Relaxed point defects in MgMoO4 (P2/c)

Each is one defect in a periodic cell, named by the atoms that it adds and removes. Nearby atoms may have rearranged, and its site needn't be the most stable one. Unless it was free, the lattice is the bulk crystal's, which may come from another functional.

One O vacancy (Mg16Mo16O63, net moment 2 μB), relaxed in r2SCAN+U:
95
Lattice="9.382 -5.6932 0.0215 -18.7641 0 -0.0429 0.0291 5.6932 -9.779" pbc="T T T"
O -12.714 2.244 -9.527
O -3.334 2.231 -9.487
O 1.349 2.244 -9.492
O -8.236 4.908 -9.305
O -12.867 4.992 -9.32
O -3.553 4.976 -9.335
O -17.612 5.066 -9.329
Mg 0.082 0.905 -8.56
Mg -4.687 1.01 -8.559
Mg 4.73 1.051 -8.554
Mo -11.666 3.92 -8.578
Mo -2.386 3.869 -8.583
Mo -16.407 3.95 -8.606
Mg -9.569 0.792 -8.486
Mo -6.858 3.997 -8.413
O -5.822 -0.689 -7.823
O -1.125 -0.691 -7.774
O 8.201 -0.779 -7.745
O 3.679 -0.555 -7.745
O -10.68 2.227 -7.652
O -6.113 2.242 -7.721
O -1.316 2.193 -7.622
O 3.385 2.267 -7.639
O -3.385 3.419 -7.063
O -17.429 3.456 -7.122
O -12.708 3.451 -7.069
O -8.063 3.454 -7.003
O -12.89 0.701 -6.883
O -8.293 0.677 -6.908
O -3.538 0.689 -6.857
O 1.194 0.686 -6.842
Mg -9.384 -1.054 -6.126
Mg -4.66 -0.98 -6.146
Mg 0.029 -0.985 -6.077
Mg 4.754 -0.995 -6.054
Mo -2.314 1.749 -6.111
Mo -11.715 1.793 -6.124
Mo -7.145 1.787 -6.128
Mo 2.396 1.785 -6.122
O -10.522 0.701 -5.386
O 3.589 0.718 -5.356
O -5.858 0.765 -5.433
O -6.027 -2.187 -5.274
O -1.117 0.692 -5.337
O 8.058 -2.253 -5.159
O -1.319 -2.218 -5.169
O 3.363 -2.212 -5.162
O -17.418 2.273 -4.679
O -8.081 2.246 -4.609
O -3.346 2.244 -4.599
O -12.726 2.259 -4.621
O -8.247 -0.639 -4.48
O -12.896 -0.689 -4.424
O -3.542 -0.672 -4.426
O 1.171 -0.671 -4.366
Mo -7.042 -1.727 -3.753
Mo -11.704 -1.787 -3.675
Mo -2.345 -1.741 -3.664
Mg -13.996 0.974 -3.724
Mg -9.393 0.985 -3.683
Mg -4.707 1.024 -3.711
Mo 2.391 -1.746 -3.639
Mg 0.051 1.038 -3.633
O -5.833 -0.667 -2.977
O -5.927 -3.424 -2.935
O -10.497 -0.717 -2.933
O -1.14 -0.675 -2.911
O 3.574 -0.653 -2.894
O 8.051 -3.457 -2.713
O -1.315 -3.446 -2.739
O 3.359 -3.438 -2.735
O -8.024 -2.243 -2.274
O -12.732 -2.23 -2.161
O -3.361 -2.222 -2.161
O 1.349 -2.218 -2.136
O -12.89 0.705 -1.997
O -8.235 0.702 -1.999
O -3.556 0.7 -1.984
O -17.625 0.78 -1.939
Mo -6.834 -3.904 -1.404
Mg -4.756 -1.019 -1.259
Mo -2.302 -3.918 -1.23
Mo 2.335 -3.918 -1.214
Mo 7.02 -3.925 -1.211
Mg -14.066 -0.971 -1.216
Mg -9.301 -1.025 -1.215
Mg 0.025 -0.96 -1.23
O -5.771 -5.027 -0.451
O -1.126 -5.004 -0.477
O 3.54 -5.006 -0.475
O 8.219 -5.003 -0.434
O -6.19 -2.333 -0.372
O -10.666 -2.26 -0.295
O -1.338 -2.233 -0.302
O 3.35 -2.231 -0.282
